Relaxed structures: F-43m AlP(111)A on P-3m1 SrMg2As2(0001)

4 cells of AlP(111)A on 3 of SrMg2As2(0001), with [1-10] along [1-100]; the film is strained by −1.3% and −1.3% in the plane and +0.7% along its normal. The learned potential PET-MAD placed the film on the substrate, for up to three pairs of terminations. DFT then relaxed up to 6 Å on each side of the interface, with the rest of the substrate held and the rest of the film rigid, and the same atoms of each slab alone.

The interface (28 Al, 18 As, 18 Mg, 28 P and 9 Sr atoms), relaxed in r2SCAN+rVV10:
101
Lattice="0 7.6245 0 -6.603 -3.8122 0 0 0 56" pbc="T T F"
Mg -4.406 -2.538 6.716
Mg -2.205 1.274 6.716
Mg -0.004 5.087 6.716
As -2.204 -1.269 7.302
As -4.405 2.544 7.302
As -0.003 2.544 7.302
Sr -6.602 -3.808 9.313
Sr -4.401 0.004 9.313
Sr -2.2 3.816 9.313
As -4.402 -2.542 11.232
As -2.201 1.271 11.232
As 0 5.083 11.232
Mg -2.201 -1.271 12.038
Mg -4.402 2.541 12.038
Mg 0 2.542 12.038
Mg -4.402 -2.542 13.937
Mg -2.201 1.271 13.937
Mg 0 5.083 13.937
As -2.201 -1.271 14.744
As -4.402 2.541 14.744
As 0 2.542 14.744
Sr -4.402 0 16.682
Sr 0 0 16.682
Sr -2.201 3.812 16.682
As -4.402 -2.542 18.621
As -2.201 1.271 18.621
As 0 5.083 18.621
Mg -2.201 -1.271 19.427
Mg -4.402 2.541 19.427
Mg 0 2.542 19.427
Mg -4.402 -2.542 21.326
Mg -2.201 1.271 21.326
Mg 0 5.083 21.326
As -2.201 -1.271 22.128
As -4.402 2.541 22.126
As 0 2.541 22.138
Sr -4.396 0.051 24.064
Sr -6.559 3.781 24.064
Sr -2.248 3.789 24.064
As -4.387 -2.488 25.987
As -2.159 1.229 25.988
As -0.054 5.066 25.988
Mg -6.602 -1.272 26.547
Mg -2.2 6.352 26.504
Mg -4.401 2.538 27.602
Al -4.441 -1.674 28.49
Al -1.425 0.867 28.491
Al -0.733 4.61 28.491
P -5.143 0.506 29.087
P -2.27 2.911 29.088
P -5.788 4.196 29.088
P -2.2 6.351 29.149
Al -5.611 -3.231 31.439
Al -5.399 0.559 31.439
Al -2.185 2.661 31.439
Al -2.197 6.35 31.564
P -6.599 -1.275 32.286
P -3.222 0.696 32.286
P -6.581 2.439 32.286
P -3.392 4.478 32.286
Al -6.599 -1.275 34.653
Al -3.298 0.631 34.653
Al -6.599 2.538 34.653
Al -3.298 4.444 34.653
P -4.398 -1.274 35.465
P -1.097 0.632 35.465
P -4.398 2.538 35.465
P -1.097 4.444 35.465
Al -4.399 -1.275 37.831
Al -1.097 0.631 37.831
Al -4.399 2.538 37.831
Al -1.097 4.444 37.831
P -5.499 0.632 38.642
P -2.197 2.538 38.642
P -5.499 4.444 38.642
P -2.197 6.35 38.642
Al -5.499 0.631 41.008
Al -2.197 2.538 41.008
Al -5.499 4.444 41.008
Al -2.197 6.35 41.008
P -6.599 -1.274 41.819
P -3.298 0.632 41.819
P -6.599 2.538 41.819
P -3.298 4.444 41.819
Al -6.599 -1.275 44.185
Al -3.298 0.631 44.185
Al -6.599 2.538 44.185
Al -3.298 4.444 44.185
P -4.399 2.538 44.699
P -4.402 -1.275 45.074
P -1.095 0.635 45.075
P -1.095 4.442 45.074
Al -4.395 2.538 46.904
Al -4.253 -1.27 47.52
Al -1.169 0.504 47.522
Al -1.175 4.571 47.52
P -5.444 0.732 48.181
P -2.31 2.535 48.183
P -5.441 4.351 48.179
P -2.2 6.35 48.553
Al -4.401 2.542 49.314

The strained slab of F-43m AlP(111)A alone (28 Al and 28 P atoms), relaxed in r2SCAN+rVV10:
56
Lattice="0 7.6245 0 -6.603 -3.8122 0 0 0 33.6" pbc="T T F"
Al -4.56 -1.274 6.635
Al -1.012 0.774 6.635
Al -1.012 4.301 6.635
P -5.371 0.849 6.692
P -2.445 2.537 6.693
P -5.371 4.228 6.692
P -2.195 6.35 6.757
Al -5.489 0.642 9.068
Al -2.204 2.538 9.068
Al -5.489 4.435 9.068
Al -2.193 6.35 9.178
P -6.595 -1.274 9.928
P -3.299 0.642 9.941
P -6.583 2.538 9.941
P -3.299 4.434 9.94
Al -6.593 -1.274 12.302
Al -3.292 0.632 12.302
Al -6.593 2.539 12.302
Al -3.292 4.445 12.302
P -4.392 -1.273 13.114
P -1.09 0.633 13.114
P -4.392 2.539 13.114
P -1.09 4.445 13.114
Al -4.392 -1.274 15.479
Al -1.091 0.632 15.479
Al -4.392 2.539 15.479
Al -1.091 4.445 15.479
P -5.492 0.633 16.291
P -2.191 2.539 16.291
P -5.492 4.445 16.291
P -2.191 6.351 16.291
Al -5.492 0.632 18.656
Al -2.191 2.539 18.656
Al -5.492 4.445 18.656
Al -2.191 6.351 18.656
P -6.593 -1.273 19.468
P -3.291 0.633 19.468
P -6.593 2.539 19.468
P -3.291 4.445 19.468
Al -6.593 -1.274 21.834
Al -3.292 0.632 21.834
Al -6.593 2.539 21.834
Al -3.292 4.445 21.834
P -4.393 2.539 22.347
P -4.395 -1.274 22.722
P -1.089 0.636 22.723
P -1.088 4.443 22.723
Al -4.388 2.539 24.553
Al -4.247 -1.269 25.168
Al -1.163 0.505 25.171
Al -1.168 4.571 25.168
P -5.438 0.733 25.83
P -2.304 2.536 25.831
P -5.434 4.351 25.827
P -2.194 6.351 26.201
Al -4.394 2.543 26.963

The interface (28 Al, 18 As, 18 Mg, 28 P and 9 Sr atoms), relaxed in r2SCAN+rVV10:
101
Lattice="0 7.6245 0 -6.603 -3.8122 0 0 0 56" pbc="T T F"
Mg -4.406 -2.538 6.953
Mg -2.205 1.274 6.953
Mg -0.004 5.087 6.953
As -2.204 -1.269 7.539
As -4.405 2.544 7.539
As -0.003 2.544 7.539
Sr -6.602 -3.808 9.55
Sr -4.401 0.004 9.55
Sr -2.2 3.816 9.55
As -4.402 -2.542 11.469
As -2.201 1.271 11.469
As 0 5.083 11.469
Mg -2.201 -1.271 12.276
Mg -4.402 2.541 12.276
Mg 0 2.542 12.276
Mg -4.402 -2.542 14.174
Mg -2.201 1.271 14.174
Mg 0 5.083 14.174
As -2.201 -1.271 14.981
As -4.402 2.541 14.981
As 0 2.542 14.981
Sr -4.402 0 16.919
Sr 0 0 16.919
Sr -2.201 3.812 16.919
As -4.402 -2.542 18.858
As -2.201 1.271 18.858
As 0 5.083 18.858
Mg -2.201 -1.271 19.664
Mg -4.402 2.541 19.664
Mg 0 2.542 19.664
Mg -4.402 -2.542 21.563
Mg -2.201 1.271 21.563
Mg 0 5.083 21.563
As -4.394 2.543 22.394
As -0.014 2.562 22.352
As -2.192 6.343 22.35
Sr -4.378 -0.018 24.152
Sr -0.082 0.039 24.164
Sr -1.926 3.89 24.553
As -4.39 4.987 25.684
As -2.203 1.443 26.515
P -5.907 0.288 26.889
Mg -4.539 2.657 26.91
As -0.705 6.008 26.873
Mg -6.322 -2.344 27.25
Mg -3.282 -0.847 27.167
Al -2.051 1.802 29.045
Al -5.372 -0.006 29.236
Al -5.034 3.678 29.333
Al -1.582 5.687 29.268
P -3.056 -0.151 29.91
P -6.374 -2.042 29.952
P -2.795 3.801 30.032
P -6.148 1.877 30.325
Al -6.27 -2.073 32.37
Al -2.98 -0.161 32.366
Al -2.879 3.698 32.398
Al -6.228 1.761 32.608
P -4.064 -2.062 33.196
P -0.786 -0.131 33.234
P -3.981 1.783 33.236
P -0.715 3.634 33.274
Al -4.032 -2.05 35.611
Al -0.73 -0.144 35.611
Al -4.032 1.762 35.611
Al -0.73 3.668 35.611
P -5.132 -0.144 36.422
P -1.831 1.762 36.422
P -5.132 3.668 36.422
P -1.831 5.574 36.422
Al -5.132 -0.144 38.788
Al -1.831 1.762 38.788
Al -5.132 3.668 38.788
Al -1.831 5.574 38.788
P -6.233 -2.05 39.599
P -2.931 -0.144 39.599
P -6.233 1.762 39.599
P -2.931 3.668 39.599
Al -6.233 -2.051 41.965
Al -2.931 -0.144 41.965
Al -6.233 1.762 41.965
Al -2.931 3.668 41.965
P -4.032 -2.05 42.777
P -0.73 -0.144 42.777
P -4.032 1.762 42.777
P -0.73 3.668 42.777
Al -4.016 -2.044 45.147
Al -0.741 -0.154 45.147
Al -4.032 1.768 45.145
Al -0.742 3.69 45.145
P -1.833 5.58 45.934
P -5.147 -0.158 45.956
P -1.808 1.769 45.957
P -5.146 3.694 45.957
Al -4.916 0.248 48.277
Al -2.278 1.771 48.278
Al -4.916 3.292 48.279
Al -1.837 5.586 48.306
P -2.912 -0.178 49.299
P -6.289 1.77 49.299
P -2.912 3.721 49.296

The strained slab of F-43m AlP(111)A alone (28 Al and 28 P atoms), relaxed in r2SCAN+rVV10:
56
Lattice="0 7.6245 0 -6.603 -3.8122 0 0 0 35.84" pbc="T T F"
P -3.942 -1.944 7.051
Al -4.905 -0.276 8.554
Al -4.906 4.011 8.554
Al -2.016 5.68 8.554
P -6.143 1.868 8.999
Al -1.741 1.868 9.443
P -6.113 -1.944 9.692
P -2.856 -0.063 9.692
P -2.856 3.799 9.692
Al -6.141 1.868 11.592
Al -6.159 -1.944 12.029
Al -2.831 -0.022 12.029
Al -2.83 3.758 12.029
P -0.6 -0.105 12.718
P -4.017 1.868 12.718
P -0.6 3.841 12.718
P -3.939 -1.945 12.771
Al -3.937 -1.944 15.099
Al -0.636 -0.038 15.099
Al -3.937 1.868 15.099
Al -0.636 3.774 15.099
P -5.038 -0.038 15.91
P -1.736 1.869 15.91
P -5.038 3.775 15.91
P -1.736 5.681 15.91
Al -5.038 -0.038 18.276
Al -1.736 1.868 18.276
Al -5.038 3.774 18.276
Al -1.736 5.68 18.276
P -6.138 -1.944 19.088
P -2.837 -0.038 19.088
P -6.138 1.869 19.088
P -2.837 3.775 19.088
Al -6.138 -1.944 21.453
Al -2.837 -0.038 21.453
Al -6.138 1.868 21.453
Al -2.837 3.774 21.453
P -3.937 -1.944 22.265
P -0.636 -0.038 22.265
P -3.937 1.868 22.265
P -0.636 3.775 22.265
Al -3.922 -1.938 24.635
Al -0.647 -0.048 24.635
Al -3.937 1.874 24.633
Al -0.647 3.797 24.634
P -5.052 -0.051 25.444
P -1.713 1.876 25.445
P -5.051 3.8 25.445
P -1.738 5.686 25.423
Al -4.822 0.354 27.765
Al -2.184 1.878 27.766
Al -4.822 3.398 27.767
Al -1.742 5.692 27.794
P -2.817 -0.072 28.788
P -6.195 1.876 28.787
P -2.818 3.827 28.784
